Relaxed structures: amorphous C95B5 at 2.472 g/cm³

A learned potential made each cell by melting and quenching, and DFT then relaxed it at 0 K.

A cell of the glass, at a fixed density (B4C93), relaxed in r2SCAN+rVV10:
97
Lattice="9.2028 0 0 0 9.2028 0 0 0 9.2028" pbc="T T T"
C 7.43 6.971 0.097
C 3.028 2.448 0.34
C 0.725 7.952 0.297
C 5.397 1.573 0.455
C 4.58 6.304 0.624
C 0.526 4.639 0.707
C 3.42 7.162 0.674
C 3.972 1.44 0.818
C 7.544 2.925 0.877
C 7.357 4.566 0.94
C 1.78 2.377 1.012
C 6.134 2.531 1.146
C 0.763 3.312 1.133
C 7.023 7.689 1.081
C 8.609 4.996 1.548
C 1.123 7.446 1.565
C 2.505 7.021 1.74
C 8.783 2.609 1.806
C 5.13 5.857 1.834
C 3.678 0.606 1.938
C 1.454 1.376 1.985
C 5.558 3.462 2.043
C 6.265 4.834 2.015
C 7.132 8.556 2.174
C 2.374 0.528 2.53
C 0.119 1.518 2.491
C 4.403 3.323 2.656
C 0.305 7.576 2.66
C 6.131 0.207 2.827
C 8.402 8.516 2.795
C 4.71 0.267 2.878
C 8.488 5.14 2.903
C 4.425 6.174 3.049
C 3.05 6.633 3.014
C 7.103 5.265 3.202
C 3.331 3.443 3.295
C 8.835 0.516 3.593
C 6.548 1.01 3.948
C 0.726 6.945 3.942
B 2.048 0.276 4.038
C 2.272 3.428 3.973
C 0.187 5.505 3.975
C 4.347 0.762 4.21
C 2.224 6.658 4.152
C 6.572 5.956 4.253
C 5.12 6.106 4.266
C 7.809 1.223 4.358
C 0.645 0.149 4.723
C 5.482 1.386 4.742
C 3.141 0.865 4.83
C 1.354 3.451 4.907
C 0.622 4.754 5.022
C 0.326 7.827 5.151
C 7.061 6.713 5.366
C 8.289 1.912 5.454
C 2.441 6.141 5.473
C 4.764 6.568 5.563
C 0.401 1.282 5.838
C 5.365 2.26 5.782
C 8.206 7.448 5.904
C 1.462 2.421 6.015
C 5.924 7.13 6.096
C 2.938 1.578 6.158
C 7.713 2.999 6.177
C 1.204 5.635 6.151
C 3.584 6.206 6.245
C 6.329 3.165 6.336
C 0.49 7.026 6.357
C 4.148 2.353 6.512
C 7.576 8.399 6.839
C 8.611 3.784 6.961
C 6.192 8.208 6.983
C 2.836 0.426 7.146
C 0.855 3.238 7.183
C 0.335 0.764 7.326
C 5.636 3.896 7.341
C 1.453 4.637 7.457
C 1.579 0.046 7.586
C 4.393 3.191 7.577
C 3.631 5.685 7.612
C 8.28 0.024 7.772
C 8.417 4.842 7.898
C 3.856 8.864 7.896
C 5.357 8.991 7.861
C 2.795 4.658 7.999
C 5.893 5.032 8.135
B 0.239 2.147 8.174
C 7.425 0.98 8.512
C 0.469 4.986 8.516
C 4.795 5.765 8.519
C 3.395 3.454 8.608
C 6.018 0.723 8.695
B 7.24 5.394 8.745
C 1.734 8.357 8.661
C 3.118 8.048 8.815
C 8.102 2.103 8.946
B 8.546 8.044 8.901

A cell of the glass, at a fixed density (B6C95), relaxed in r2SCAN+rVV10:
101
Lattice="9.3219 0 0 0 9.3219 0 0 0 9.3219" pbc="T T T"
C 0.218 8.11 0.2
C 6.623 8.49 0.222
C 1.587 7.876 0.277
C 4.006 8.225 0.311
C 2.572 1.984 0.402
C 7.744 3.692 0.455
C 7.234 7.257 0.505
C 5.273 8.802 0.531
C 5.08 1.776 0.594
C 3.691 6.871 0.603
C 8.683 7.039 0.569
C 3.825 2.538 0.721
C 1.413 2.92 0.732
C 2.224 6.68 0.67
C 7.441 2.337 0.827
B 6.28 6.105 0.76
C 2.106 4.252 0.933
C 1.433 5.532 0.938
C 9.277 5.776 0.92
C 4.732 6.014 1.013
C 3.507 3.913 1.118
C 6.862 4.729 1.173
C 8.355 4.695 1.395
C 5.265 0.683 1.535
C 4.566 4.758 1.549
C 7.837 1.539 1.901
C 0.957 2.459 2.198
C 5.873 4.381 2.302
C 6.601 0.734 2.395
C 4.308 0.069 2.528
C 9.123 1.822 2.652
C 8.435 4.896 2.876
C 3.033 0.251 3.035
C 5.1 8.338 3.072
C 6.437 8.74 3.067
C 6.223 5.597 3.208
C 2.078 2.639 3.259
C 5.816 3.25 3.298
C 7.566 5.961 3.307
B 6.311 1.822 3.515
C 2.302 8.431 3.481
C 2.704 1.495 3.725
C 0.224 4.791 3.737
C 3.027 7.224 3.695
C 4.439 7.219 3.681
C 0.941 6.021 3.792
C 8.136 7.128 3.839
C 0.217 7.243 3.76
C 0.915 8.465 3.776
C 2.333 6.043 3.975
C 5.069 6 3.953
C 9.2 1.484 4.14
C 7.259 8.234 4.147
C 2.982 4.855 4.338
C 4.368 4.857 4.432
C 2.157 3.646 4.531
C 5.16 3.609 4.482
C 0.693 3.755 4.511
C 0.332 0.256 4.564
C 5.998 1.473 4.968
C 3.051 1.463 5.097
C 0.066 2.583 5.07
C 6.73 8.572 5.348
C 5.726 0.24 5.531
C 5.449 2.634 5.548
B 2.768 2.77 5.726
C 3.275 0.268 5.871
C 0.644 9.244 6.042
C 2.141 8.874 6.219
C 4.541 9.053 6.194
C 0.302 2.349 6.469
C 6.91 7.743 6.484
C 0.034 7.933 6.515
C 8.14 7.29 6.758
C 2.234 7.608 6.77
C 4.588 7.758 6.792
C 5.54 2.918 6.905
C 0.98 7.026 6.892
C 0.479 1.071 6.975
C 3.18 3.495 7.005
C 5.812 7.11 7.014
C 3.435 7.031 7.076
C 4.514 3.75 7.328
C 2.493 4.666 7.35
C 0.4 5.796 7.302
C 8.319 5.983 7.294
C 1.105 4.645 7.4
C 3.483 5.714 7.524
C 5.943 5.792 7.528
C 0.555 3.3 7.584
C 4.724 5.095 7.67
C 7.239 5.187 7.653
C 6.535 2.805 7.993
C 7.316 3.873 8.319
C 0.77 1.146 8.449
C 0.67 2.614 8.751
B 8.982 0.139 8.967
B 7.326 0.444 9.042
C 2.169 0.91 8.97
C 6.439 1.838 9.141
B 2.69 8.9 9.299

A cell of the glass, at a fixed density (B4C94), relaxed in r2SCAN+rVV10:
98
Lattice="9.2344 0 0 0 9.2344 0 0 0 9.2344" pbc="T T T"
C 2.906 0.187 0.102
C 4.424 4.236 0.304
C 0.305 7.019 0.324
C 8.01 7.574 0.276
C 2.48 2.543 0.423
C 8.39 1.038 0.45
C 5.242 1.619 0.526
C 0.578 5.453 0.581
C 0.67 0.858 0.658
C 5.995 6.084 0.724
C 1.655 9.037 0.659
C 8.012 2.612 0.875
C 3.151 3.634 0.921
B 7.551 9.056 0.913
C 1.268 2.076 0.992
B 6.47 2.803 1.168
C 7.165 6.716 1.173
C 5.344 4.987 1.256
C 1.203 7.738 1.366
C 1.651 5.347 1.577
C 5.72 1.369 1.937
C 2.13 6.624 1.937
C 6.428 9.216 1.972
C 0.68 2.65 2.134
C 8.648 3.083 2.171
C 5.926 4.035 2.18
C 2.509 4.171 2.156
C 7.353 6.961 2.59
C 0.599 7.977 2.76
C 6.323 8.147 2.861
C 3.13 6.854 2.954
B 1.767 2.962 3.112
C 8.205 4.041 3.214
C 6.873 4.62 3.174
C 8.69 7.345 3.24
C 4.951 3.551 3.323
C 5.172 1.938 3.368
C 3.446 4.434 3.356
C 3.929 5.817 3.482
C 3.9 1.174 3.606
C 2.635 1.679 3.61
C 2.989 8.149 3.575
C 1.696 8.647 3.595
C 1.609 0.767 4.118
C 9.078 4.5 4.198
C 5.588 8.287 4.151
C 4.106 8.977 4.173
C 5.82 4.458 4.331
C 1.136 3.675 4.409
C 6.071 1.488 4.577
C 2.437 4.376 4.631
C 4.898 5.743 4.643
C 8.701 6.971 4.66
C 0.596 1.215 5.011
C 6.303 0.091 5.087
C 8.729 5.669 5.079
C 5.531 7.047 5.05
C 0.596 2.654 5.441
C 9.02 0.198 5.495
C 6.205 2.37 5.634
C 6.17 3.746 5.559
C 4.065 0.026 5.694
C 8.782 7.981 5.729
C 2.66 5.067 5.804
C 4.07 5.346 5.899
C 7.702 9.118 5.906
C 5.73 7.466 6.338
C 5.429 8.94 6.336
C 3.303 0.855 6.373
C 8.581 5.617 6.619
C 0.14 3.121 6.663
C 6.02 4.276 6.927
C 1.743 5.269 6.868
C 6.054 1.95 7.03
C 4.681 4.91 7.009
B 7.068 5.463 7.087
C 0.391 4.603 7.178
C 8.869 7.139 7.152
C 7.499 0.006 7.444
C 3.026 1.58 7.372
C 5.977 0.529 7.508
C 6.381 6.824 7.553
C 8.774 2.376 7.763
C 5.866 3.039 7.801
C 1.968 6.361 7.78
C 7.641 7.717 7.976
C 8.365 1.079 8.129
C 0.784 7.092 8.106
C 4.29 5.309 8.35
C 3.252 6.431 8.385
C 2.871 1.564 8.693
C 5.368 6.49 8.681
C 0.135 4.469 8.782
C 4.171 7.402 8.796
C 5.309 0.434 8.885
C 8.722 3.263 8.941
C 4.151 8.77 9.088
C 5.375 3.013 9.168

A cell of the glass, at a fixed density (B6C95), relaxed in r2SCAN+rVV10:
101
Lattice="9.3219 0 0 0 9.3219 0 0 0 9.3219" pbc="T T T"
B 6.377 3.928 0.199
C 4.743 7.193 0.338
C 6.644 0.142 0.38
C 3.428 2.286 0.369
C 8.983 2.848 0.365
C 0.39 1.648 0.484
C 2.889 3.63 0.561
C 3.98 8.44 0.562
C 6.274 2.495 0.72
C 7.605 4.79 0.878
C 6.124 6.855 1.066
C 1.215 8.863 1.128
B 1.646 6.308 1.2
C 8.518 3.684 1.448
C 3.418 1.401 1.464
C 0.618 0.782 1.588
C 6.441 5.406 1.585
C 0.905 7.609 1.702
C 3.721 9.288 1.66
C 6.516 9.242 1.783
C 2.943 4.222 1.851
C 6.181 2.323 2.141
C 2.636 5.633 2.117
C 6.469 7.924 2.176
C 6.511 1.081 2.672
C 3.17 1.969 2.734
C 5.931 4.816 2.728
C 9.224 7.644 2.742
C 9.276 0.859 2.789
C 3.118 3.352 2.918
C 8.625 3.351 2.883
C 6.079 3.416 3.116
C 3.413 9.018 3.067
C 3.116 6.281 3.23
C 8.528 1.906 3.304
C 8.206 6.8 3.304
C 8.87 8.923 3.317
C 6.973 7.697 3.605
C 3.093 0.908 3.714
B 2.889 7.743 3.716
C 5.411 5.531 3.897
C 7.274 1.141 3.989
C 8.536 4.286 3.977
C 7.709 9.005 4.044
C 8.104 5.638 4.073
B 3.42 4.028 4.202
C 3.93 5.492 4.162
C 6.099 3.286 4.546
C 6.028 6.879 4.488
C 1.941 7.916 4.94
C 2.376 1.033 4.963
C 5.961 4.721 5.146
C 6.75 2.009 5.243
C 7.031 5.88 5.238
C 8.659 3.83 5.374
C 4.876 7.369 5.393
C 1.616 9.193 5.43
C 3.139 3.439 5.535
C 4.054 6.096 5.557
C 2.344 2.234 5.721
C 1.643 6.692 5.719
C 7.956 2.703 5.933
C 0.314 6.253 6.026
C 2.697 5.935 6.148
C 9.215 4.779 6.24
C 4.939 5.077 6.27
C 4.564 8.333 6.354
C 0.696 0.079 6.521
C 6.1 1.259 6.519
C 8.706 7.173 6.529
C 4.029 3.944 6.642
C 2.632 4.51 6.607
C 7.432 6.452 6.608
C 4.936 0.365 6.796
C 1.65 2.359 6.918
C 8.872 8.574 6.892
C 0.967 1.234 7.335
C 7.999 2.456 7.332
C 1.692 3.778 7.554
C 0.157 4.347 7.63
B 3.741 7.733 7.579
C 7.131 1.318 7.715
C 5.394 5.571 7.709
C 6.696 6.322 7.743
C 7.827 9.177 7.738
C 4.604 3.279 7.817
C 4.094 0.726 7.925
C 8.685 3.23 8.24
C 4.039 2.035 8.429
C 5.43 4.23 8.414
C 4.482 6.637 8.391
C 0.211 5.497 8.594
C 3.233 8.884 8.6
C 0.991 0.95 8.72
C 7.233 8.504 8.803
C 2.135 4.273 8.919
C 7.14 7.046 9.1
C 1.798 9.204 9.129
C 6.6 1.418 9.181
B 8.2 5.91 9.243
C 1.402 5.489 9.256
